Relaxed structures from a DFT study of interstitial O at the Σ3 (112)[1-10] symmetric tilt grain boundary in fluorite CoSi2

They can include metastable forms and reference structures, such as a clean host or a free molecule. Learned potentials proposed many of the starting structures, and made any amorphous part.

A slab (Co66OSi132), relaxed in r2SCAN with the first 27 atoms held:
199
Lattice="11.276 0 0 0 9.2068 0 0 0 36.63" pbc="T T F"
Si 0.942 2.056 15.955
Si 4.701 2.056 15.955
Si 8.459 2.056 15.955
Co 0.942 4.343 16.138
Co 4.701 4.343 16.138
Co 8.459 4.343 16.138
Si 0.942 6.712 16.061
Si 4.701 6.712 16.061
Si 8.459 6.712 16.061
Si 2.821 5.323 17.182
Si 6.58 5.323 17.182
Si 10.339 5.323 17.182
Co 2.821 7.716 17.198
Co 6.58 7.716 17.198
Co 10.339 7.716 17.198
Si 2.821 0.9 17.333
Si 6.58 0.9 17.333
Si 10.339 0.9 17.333
Si 0.942 2.677 18.299
Si 4.701 2.677 18.299
Si 8.459 2.677 18.299
Co 0.942 4.953 18.475
Co 4.701 4.953 18.475
Co 8.459 4.953 18.475
Si 0.942 7.269 18.515
Si 4.701 7.269 18.515
Si 8.459 7.269 18.515
Co 2.831 4.14 6.496
Co 6.59 4.14 6.496
Co 10.348 4.14 6.496
Si 2.828 6.376 6.549
Si 6.587 6.376 6.549
Si 10.346 6.376 6.549
Si 0.951 4.948 7.436
Si 4.71 4.948 7.436
Si 8.468 4.948 7.436
Co 0.949 7.261 7.412
Co 4.708 7.261 7.412
Co 8.466 7.261 7.412
Si 0.946 0.347 7.507
Si 4.704 0.347 7.507
Si 8.463 0.347 7.507
Co 2.826 1.195 8.455
Co 6.585 1.195 8.455
Co 10.343 1.195 8.455
Si 2.828 8.094 8.473
Si 6.587 8.094 8.473
Si 10.346 8.094 8.473
Si 2.823 3.445 8.587
Si 6.582 3.445 8.587
Si 10.341 3.445 8.587
Si 0.947 1.936 9.591
Si 4.706 1.936 9.59
Si 8.464 1.936 9.59
Co 0.946 4.243 9.636
Co 4.704 4.243 9.636
Co 8.463 4.243 9.636
Si 0.945 6.535 9.575
Si 4.704 6.535 9.575
Si 8.463 6.535 9.575
Si 2.824 0.433 10.634
Si 6.583 0.433 10.634
Si 10.342 0.433 10.634
Co 2.825 7.326 10.638
Co 6.584 7.326 10.638
Co 10.342 7.326 10.638
Si 2.826 5.024 10.681
Si 6.585 5.024 10.681
Si 10.343 5.024 10.681
Si 0.946 8.099 11.716
Si 4.705 8.099 11.716
Si 8.463 8.099 11.716
Co 0.945 1.18 11.766
Co 4.704 1.18 11.765
Co 8.462 1.18 11.765
Si 0.942 3.475 11.793
Si 4.701 3.475 11.793
Si 8.459 3.475 11.793
Si 2.821 6.552 12.812
Si 6.58 6.552 12.812
Si 10.338 6.552 12.812
Si 2.824 1.944 12.858
Si 6.583 1.944 12.858
Si 10.341 1.944 12.858
Co 2.822 4.245 12.864
Co 6.581 4.245 12.864
Co 10.339 4.245 12.864
Si 0.942 0.433 13.914
Si 4.701 0.433 13.914
Si 8.459 0.433 13.914
Si 0.943 5.035 13.927
Si 4.702 5.035 13.927
Si 8.46 5.035 13.927
Co 0.942 7.328 13.887
Co 4.701 7.328 13.887
Co 8.46 7.328 13.887
Si 2.822 8.107 14.909
Si 6.581 8.107 14.909
Si 10.34 8.107 14.909
Si 2.821 3.574 15.026
Si 6.58 3.574 15.026
Si 10.338 3.574 15.026
Co 2.822 1.181 15.096
Co 6.58 1.181 15.097
Co 10.339 1.181 15.097
Co 2.821 1.87 19.337
Co 6.58 1.868 19.336
Co 10.339 1.867 19.336
Si 2.821 8.741 19.43
Si 6.578 8.74 19.43
Si 10.339 8.739 19.432
Si 2.821 4.192 19.542
Si 6.579 4.191 19.54
Si 10.338 4.189 19.539
Si 0.942 1.145 20.526
Si 4.701 1.146 20.527
Si 8.458 1.145 20.526
Si 0.943 5.733 20.594
Si 4.7 5.733 20.595
Si 8.459 5.732 20.593
Co 0.944 8.068 20.588
Co 4.7 8.069 20.588
Co 8.456 8.068 20.586
Si 2.822 2.641 21.593
Si 6.581 2.643 21.59
Si 10.34 2.639 21.592
Co 2.82 4.961 21.678
Co 6.579 4.961 21.673
Co 10.339 4.957 21.671
Si 2.822 7.266 21.684
Si 6.578 7.267 21.686
Si 10.337 7.261 21.672
Co 0.944 1.89 22.687
Co 4.703 1.895 22.686
Co 8.457 1.893 22.686
Si 0.94 4.185 22.739
Si 4.7 4.189 22.744
Si 8.458 4.187 22.738
Si 0.948 8.799 22.762
Si 4.705 8.803 22.762
Si 8.451 8.802 22.757
Si 2.823 1.134 23.797
Si 6.577 1.137 23.801
Si 10.336 1.134 23.793
Si 2.83 5.729 23.847
Si 6.583 5.729 23.84
Si 10.343 5.724 23.837
Co 10.331 8.035 23.83
Co 2.832 8.036 23.855
Co 6.576 8.036 23.859
Si 8.454 2.648 24.876
Si 0.947 2.652 24.873
Si 4.708 2.654 24.877
Co 0.95 4.943 24.906
Co 8.46 4.944 24.901
Co 4.71 4.95 24.91
Si 0.939 7.245 24.894
Si 8.462 7.248 24.916
Si 4.701 7.254 24.947
Co 2.829 1.883 25.977
Co 6.577 1.869 25.99
Co 10.34 1.887 25.971
Si 2.828 4.196 26.015
Si 6.584 4.182 25.999
Si 10.342 4.194 25.996
Si 2.824 8.779 26.032
Si 6.573 8.771 26.019
Si 10.325 8.791 25.991
Si 0.947 1.137 27.038
Si 8.465 5.691 27.046
Si 4.692 1.128 27.054
Si 8.467 1.144 27.057
Si 0.958 5.714 27.065
Si 4.705 5.685 27.07
Co 0.92 8.008 27.061
Co 8.465 8.007 27.116
Co 4.683 7.99 27.176
Si 2.832 2.658 28.139
Si 10.348 2.68 28.129
Si 6.577 2.652 28.152
Co 6.586 4.938 28.178
Co 2.835 4.971 28.197
Co 10.344 4.981 28.168
Si 6.618 7.155 28.165
Si 10.345 7.204 28.18
Si 2.777 7.255 28.217
Si 8.476 4.146 29.123
Si 0.949 4.152 29.136
Si 0.735 8.869 29.082
Si 5.151 8.882 29.099
Si 8.404 8.895 29.127
Co 0.942 1.87 29.242
Si 4.702 4.101 29.157
Co 4.688 1.777 29.295
Co 8.488 1.889 29.268
O 2.27 8.377 29.758
Si 2.778 0.946 30.056
Si 10.357 1.194 30.201
Si 6.635 1.282 30.278

A slab (Co66OSi132), relaxed in r2SCAN with the first 27 atoms held:
199
Lattice="11.276 0 0 0 9.2068 0 0 0 36.63" pbc="T T F"
Si 0.942 2.056 15.955
Si 4.701 2.056 15.955
Si 8.459 2.056 15.955
Co 0.942 4.343 16.138
Co 4.701 4.343 16.138
Co 8.459 4.343 16.138
Si 0.942 6.712 16.061
Si 4.701 6.712 16.061
Si 8.459 6.712 16.061
Si 2.821 5.323 17.182
Si 6.58 5.323 17.182
Si 10.339 5.323 17.182
Co 2.821 7.716 17.198
Co 6.58 7.716 17.198
Co 10.339 7.716 17.198
Si 2.821 0.9 17.333
Si 6.58 0.9 17.333
Si 10.339 0.9 17.333
Si 0.942 2.677 18.299
Si 4.701 2.677 18.299
Si 8.459 2.677 18.299
Co 0.942 4.953 18.475
Co 4.701 4.953 18.475
Co 8.459 4.953 18.475
Si 0.942 7.269 18.515
Si 4.701 7.269 18.515
Si 8.459 7.269 18.515
Co 2.831 4.14 6.496
Co 6.59 4.14 6.496
Co 10.348 4.14 6.496
Si 2.828 6.375 6.549
Si 6.587 6.375 6.549
Si 10.346 6.375 6.548
Si 0.951 4.948 7.436
Si 4.71 4.948 7.436
Si 8.468 4.948 7.436
Co 0.949 7.261 7.412
Co 4.707 7.261 7.412
Co 8.466 7.261 7.412
Si 0.946 0.347 7.507
Si 4.704 0.347 7.507
Si 8.463 0.347 7.507
Co 2.826 1.194 8.455
Co 6.585 1.194 8.455
Co 10.343 1.194 8.455
Si 2.828 8.094 8.473
Si 6.587 8.094 8.473
Si 10.345 8.094 8.473
Si 2.823 3.445 8.587
Si 6.582 3.445 8.587
Si 10.34 3.445 8.587
Si 0.947 1.935 9.59
Si 4.705 1.935 9.59
Si 8.464 1.935 9.591
Co 0.946 4.243 9.636
Co 4.704 4.243 9.636
Co 8.463 4.243 9.636
Si 0.945 6.535 9.575
Si 4.704 6.535 9.575
Si 8.463 6.535 9.575
Si 2.824 0.432 10.634
Si 6.583 0.432 10.634
Si 10.341 0.432 10.634
Co 2.825 7.326 10.638
Co 6.584 7.326 10.638
Co 10.342 7.326 10.638
Si 2.826 5.023 10.681
Si 6.584 5.024 10.681
Si 10.343 5.024 10.681
Si 0.946 8.098 11.716
Si 4.705 8.098 11.716
Si 8.463 8.098 11.716
Co 0.945 1.179 11.765
Co 4.704 1.179 11.765
Co 8.462 1.179 11.765
Si 0.942 3.474 11.793
Si 4.7 3.474 11.793
Si 8.459 3.474 11.793
Si 2.821 6.551 12.812
Si 6.579 6.551 12.812
Si 10.338 6.551 12.812
Si 2.824 1.943 12.858
Si 6.583 1.943 12.858
Si 10.341 1.943 12.858
Co 2.822 4.245 12.865
Co 6.581 4.245 12.864
Co 10.339 4.245 12.865
Si 0.942 0.432 13.914
Si 4.701 0.432 13.914
Si 8.459 0.433 13.914
Si 0.943 5.035 13.927
Si 4.702 5.035 13.927
Si 8.46 5.035 13.927
Co 0.942 7.328 13.887
Co 4.701 7.328 13.887
Co 8.459 7.328 13.887
Si 2.822 8.106 14.909
Si 6.581 8.107 14.909
Si 10.339 8.107 14.909
Si 2.821 3.574 15.026
Si 6.58 3.574 15.026
Si 10.338 3.574 15.026
Co 2.822 1.18 15.097
Co 6.58 1.18 15.097
Co 10.339 1.18 15.097
Co 2.821 1.866 19.335
Co 6.581 1.867 19.335
Co 10.338 1.868 19.335
Si 2.821 8.739 19.432
Si 6.581 8.738 19.433
Si 10.338 8.739 19.433
Si 2.821 4.188 19.534
Si 6.58 4.189 19.539
Si 10.338 4.19 19.539
Si 0.941 1.144 20.522
Si 4.702 1.143 20.521
Si 8.459 1.142 20.527
Si 0.941 5.733 20.596
Si 4.702 5.732 20.595
Si 8.459 5.732 20.592
Co 0.942 8.068 20.59
Co 4.7 8.067 20.588
Co 8.46 8.066 20.592
Si 2.823 2.639 21.589
Si 6.584 2.64 21.59
Si 10.339 2.641 21.591
Co 2.82 4.955 21.667
Co 6.58 4.958 21.67
Co 10.338 4.96 21.671
Si 2.821 7.263 21.685
Si 6.579 7.266 21.687
Si 10.339 7.268 21.689
Co 0.943 1.889 22.682
Co 4.702 1.887 22.68
Co 8.461 1.887 22.686
Si 0.941 4.184 22.737
Si 4.698 4.183 22.737
Si 8.459 4.182 22.734
Si 0.948 8.798 22.764
Si 4.7 8.797 22.763
Si 8.463 8.795 22.768
Si 2.821 1.131 23.786
Si 6.578 1.132 23.796
Si 10.341 1.133 23.798
Si 2.826 5.723 23.833
Si 6.59 5.726 23.834
Si 10.338 5.727 23.836
Co 2.823 8.025 23.861
Co 6.572 8.035 23.861
Co 10.351 8.037 23.864
Si 4.708 2.65 24.868
Si 8.464 2.641 24.875
Si 0.944 2.65 24.869
Co 8.464 4.936 24.897
Co 0.942 4.952 24.898
Co 4.71 4.952 24.898
Si 8.46 7.242 24.905
Si 0.942 7.258 24.949
Si 4.704 7.257 24.946
Co 2.825 1.867 25.964
Co 6.582 1.876 25.978
Co 10.345 1.877 25.98
Si 2.825 4.172 25.968
Si 6.59 4.184 25.992
Si 10.336 4.184 25.992
Si 2.825 8.791 26
Si 6.56 8.782 26.035
Si 10.367 8.783 26.038
Si 4.734 5.672 27.049
Si 8.465 5.717 27.037
Si 4.707 1.148 27.062
Si 8.462 1.123 27.068
Si 0.944 1.15 27.065
Si 0.918 5.673 27.05
Co 8.462 8.02 27.072
Co 0.97 8.01 27.214
Co 4.679 8.008 27.208
Si 2.825 7.05 27.942
Si 2.828 2.638 28.103
Si 6.588 2.675 28.133
Si 10.342 2.676 28.135
Co 2.826 4.896 28.144
Co 6.605 4.981 28.168
Co 10.324 4.981 28.168
Si 6.607 7.207 28.179
Si 10.314 7.208 28.181
Si 8.465 4.128 29.139
Si 0.933 4.162 29.119
Si 4.719 4.161 29.118
Co 8.465 1.871 29.241
Si 8.467 8.803 29.18
Si 1.21 8.942 29.168
Si 4.453 8.938 29.166
Co 0.923 1.892 29.303
Co 4.734 1.89 29.298
O 2.83 8.842 30.039
Si 6.612 1.089 30.123
Si 10.318 1.099 30.127
Si 2.83 1.496 30.331
